Relaxed structures: Pnma TiSi(210) on Fd-3m ZnAl2S4(100)

2 cells of TiSi(210) on 2 of ZnAl2S4(100), with [001] along [001]; the film is strained by +2.5% and +0.1% in the plane and −0.2% along its normal. The learned potential PET-MAD placed the film on the substrate, for up to three pairs of terminations. DFT then relaxed up to 6 Å on each side of the interface, with the rest of the substrate held and the rest of the film rigid, and the same atoms of each slab alone.

The interface (32 Al, 64 S, 40 Si, 40 Ti and 16 Zn atoms), relaxed in r2SCAN+rVV10:
192
Lattice="7.0583 7.0583 0 -7.0583 7.0583 0 0 0 46.08" pbc="T T F"
S -0.55 1.681 6.883
S -0.55 8.74 6.883
S -2.924 5.443 7.323
S 4.134 5.443 7.323
Al -1.651 7.12 7.76
Al 5.408 7.12 7.76
Zn -0.068 2.797 8.738
Zn -0.068 9.855 8.738
Al -3.469 5.366 9.582
Al 3.59 5.366 9.582
S -5.082 7.123 9.577
S 1.976 7.123 9.577
S 1.865 3.522 9.826
S 1.865 10.581 9.826
S -1.948 3.474 9.971
S -1.846 7.156 10.011
S 5.212 7.156 10.011
S -1.948 10.532 9.971
Al -3.617 8.799 10.173
Al 3.441 8.799 10.173
Zn -6.781 7.113 11.114
Zn 0.277 7.113 11.114
S -3.559 5.2 12.188
S 3.499 5.2 12.188
Al -1.79 3.596 12.35
Al 1.733 3.616 12.345
Al -1.79 10.655 12.35
Al 1.733 10.674 12.345
S -0.004 5.215 12.434
S -3.574 9.024 12.428
S 3.484 9.024 12.428
S -0.005 12.274 12.434
S 0.013 1.943 12.451
S 0.013 9.001 12.451
Zn -3.529 7.058 13.606
Zn 3.529 7.058 13.606
S -1.635 3.529 14.762
S 1.635 3.529 14.762
S -1.635 10.587 14.762
S 1.635 10.587 14.762
Al 0 1.765 14.853
Al 0 5.294 14.853
S -5.423 7.058 14.945
S -1.635 7.058 14.945
S 1.635 7.058 14.945
S 5.423 7.058 14.945
Al 0 8.823 14.853
Al 0 12.352 14.853
Zn -3.529 3.529 16.101
Zn 3.529 3.529 16.101
S 0 1.635 17.257
S 0 5.423 17.257
Al -5.294 7.058 17.349
Al -1.765 7.058 17.349
Al 1.765 7.058 17.349
Al 5.294 7.058 17.349
S 0 8.693 17.257
S 0 12.482 17.257
S -3.529 5.423 17.441
S 3.529 5.423 17.441
S -3.529 8.693 17.441
S 3.529 8.693 17.441
Zn 0 3.529 18.597
Zn 0 10.587 18.597
Al -3.529 5.294 19.844
Al 3.529 5.294 19.844
S -5.164 7.058 19.753
S -1.894 7.058 19.753
S 1.894 7.058 19.753
S 5.164 7.058 19.753
Al -3.529 8.823 19.844
Al 3.529 8.823 19.844
S -1.894 3.529 19.936
S 1.894 3.529 19.936
S -1.894 10.587 19.936
S 1.894 10.587 19.936
Zn 0 0 21.092
Zn 0 7.058 21.092
S 3.528 5.167 22.246
S 3.552 9.007 22.238
S -3.53 5.207 22.28
S -3.535 8.938 22.262
S -0.001 8.984 22.335
S -0.011 1.921 22.37
Al 1.781 3.533 22.375
Al -1.763 3.609 22.372
S 0.048 5.183 22.43
Al -1.802 10.595 22.356
Al 1.773 10.62 22.35
S -0.017 12.211 22.41
Zn 3.629 7.103 23.49
Zn -3.39 7.085 23.681
Al -0.04 8.779 24.615
Al -0.09 1.757 24.658
S 1.637 3.472 24.813
S -1.627 3.613 24.804
Al 0.085 5.312 24.838
S -1.733 10.546 24.788
S 1.569 10.535 24.771
Al -0.109 12.271 24.794
S -5.505 7.004 24.92
S 1.76 7.137 24.901
S -1.481 7.048 25.018
S 5.431 7.018 24.955
Zn -3.691 3.962 26.306
Zn 3.466 4.191 26.385
Al 3.252 6.865 26.721
Al -4.682 6.394 26.992
S -3.436 8.34 27.216
S 4.197 8.88 27.16
S 0.513 5.351 27.295
S -0.14 11.922 27.277
Si 0.744 7.235 28.516
Si 0.032 13.707 28.556
Si -2.771 3.76 28.698
Si -3.475 10.052 28.67
Ti 2.593 5.318 28.774
Ti -1.024 1.894 28.91
Ti -1.735 8.083 28.936
Ti 1.811 11.658 28.873
Ti 2.964 8.525 29.326
Si 0.527 9.434 29.346
Si 1.245 3.049 29.389
Ti -0.568 4.972 29.379
Si 4.767 6.596 29.381
Ti -4.851 7.7 29.389
Ti -1.31 11.226 29.387
Si -2.969 5.929 29.483
Si 1.568 4.764 31.068
Si -4.702 5.595 31.131
Ti 0.712 7.244 31.149
Si 5.064 8.292 31.109
Si -1.129 9.123 31.129
Ti -3.652 9.941 31.238
Ti -0.146 13.465 31.194
Ti -2.835 3.75 31.26
Ti 0.153 2.547 31.735
Ti 3.689 6.082 31.741
Ti 1.06 10.516 31.734
Ti -2.478 7.001 31.773
Si -0.69 5.034 31.906
Si -4.973 7.831 31.91
Si 2.81 8.559 31.88
Si -1.434 11.365 31.909
Si 0.361 0.439 33.517
Si 3.9 3.974 33.524
Si -0.363 6.767 33.505
Si 3.155 10.282 33.526
Ti 1.427 4.852 33.665
Ti -4.772 5.71 33.667
Ti 4.956 8.381 33.665
Ti -1.242 9.239 33.667
Ti -1.773 4.514 34.155
Ti 1.756 8.043 34.155
Ti -4.449 8.9 34.154
Ti -0.92 12.429 34.154
Si 0.13 2.721 34.296
Si 3.659 6.25 34.296
Si -2.638 7 34.299
Si 0.891 10.529 34.299
Si -1.571 2.354 35.915
Si 1.958 5.883 35.915
Si -2.281 8.705 35.915
Si 1.248 12.234 35.915
Ti 0.366 0.597 36.091
Ti 3.895 4.126 36.091
Ti -0.524 6.767 36.092
Ti 3.005 10.296 36.092
Ti 0.683 3.756 36.594
Ti -3.683 6.447 36.596
Ti 4.212 7.285 36.594
Ti -0.154 9.976 36.596
Si -1.825 4.605 36.685
Si 1.704 8.134 36.685
Si -4.53 8.958 36.686
Si -1.001 12.487 36.686
Ti -1.557 2.472 38.41
Ti 1.972 6.001 38.41
Ti -2.398 8.691 38.409
Ti 1.131 12.22 38.409
Si 2.806 3.509 38.544
Si -3.432 4.329 38.541
Si 6.335 7.038 38.544
Si 0.097 7.858 38.541
Ti -1.181 5.679 38.826
Ti -5.602 8.317 38.828
Ti 2.348 9.208 38.826
Ti -2.073 11.846 38.828
Si 0.54 3.785 39.243
Si -3.709 6.596 39.242
Si 4.069 7.314 39.243
Si -0.18 10.125 39.242

The strained slab of Pnma TiSi(210) alone (40 Si and 40 Ti atoms), relaxed in r2SCAN+rVV10:
80
Lattice="7.0583 7.0583 0 -7.0583 7.0583 0 0 0 24" pbc="T T F"
Si -2.768 3.549 6.681
Si 0.761 7.078 6.681
Si -3.461 9.914 6.681
Si 0.068 13.443 6.681
Ti -0.854 1.844 7.066
Ti 2.675 5.373 7.066
Ti -1.756 8 7.066
Ti 1.774 11.529 7.066
Si 1.316 3.119 7.34
Si -3.031 5.83 7.341
Si 4.845 6.648 7.34
Si 0.498 9.36 7.341
Ti -0.537 4.986 7.495
Ti -4.898 7.684 7.495
Ti 2.992 8.515 7.495
Ti -1.369 11.213 7.495
Si 1.575 4.735 9.204
Si -4.647 5.571 9.205
Si 5.104 8.264 9.204
Si -1.118 9.1 9.205
Ti -2.785 3.722 9.325
Ti 0.744 7.251 9.325
Ti -3.634 9.93 9.324
Ti -0.105 13.46 9.324
Ti 0.205 2.512 9.8
Ti 3.734 6.041 9.8
Ti -2.424 6.941 9.801
Ti 1.105 10.47 9.801
Si -0.662 5.002 10
Si -4.915 7.808 9.999
Si 2.867 8.531 10
Si -1.386 11.337 9.999
Si -0.315 6.72 11.613
Si -6.635 7.46 11.613
Si 3.214 10.249 11.613
Si -3.105 10.989 11.613
Ti 1.487 4.806 11.755
Ti -4.711 5.664 11.757
Ti 5.016 8.335 11.755
Ti -1.182 9.193 11.757
Ti -1.713 4.468 12.246
Ti 1.816 7.997 12.246
Ti -4.389 8.854 12.245
Ti -0.86 12.383 12.245
Si 0.19 2.675 12.386
Si 3.719 6.204 12.386
Si -2.578 6.954 12.39
Si 0.951 10.483 12.39
Si -1.511 2.308 14.005
Si 2.019 5.837 14.005
Si -2.221 8.659 14.005
Si 1.309 12.188 14.005
Ti 0.426 0.551 14.182
Ti 3.955 4.08 14.182
Ti -0.464 6.721 14.183
Ti 3.065 10.25 14.183
Ti 0.743 3.71 14.685
Ti -3.623 6.401 14.687
Ti 4.272 7.239 14.685
Ti -0.094 9.93 14.687
Si -1.765 4.559 14.776
Si 1.764 8.088 14.776
Si -4.47 8.912 14.776
Si -0.941 12.441 14.776
Ti -1.497 2.426 16.5
Ti 2.032 5.955 16.5
Ti -2.338 8.645 16.5
Ti 1.191 12.175 16.5
Si 2.866 3.463 16.635
Si -3.372 4.283 16.631
Si 6.395 6.992 16.635
Si 0.157 7.812 16.631
Ti -1.121 5.633 16.916
Ti -5.542 8.271 16.918
Ti 2.408 9.162 16.916
Ti -2.013 11.8 16.918
Si 0.6 3.739 17.333
Si -3.649 6.55 17.333
Si 4.13 7.268 17.333
Si -0.12 10.079 17.333
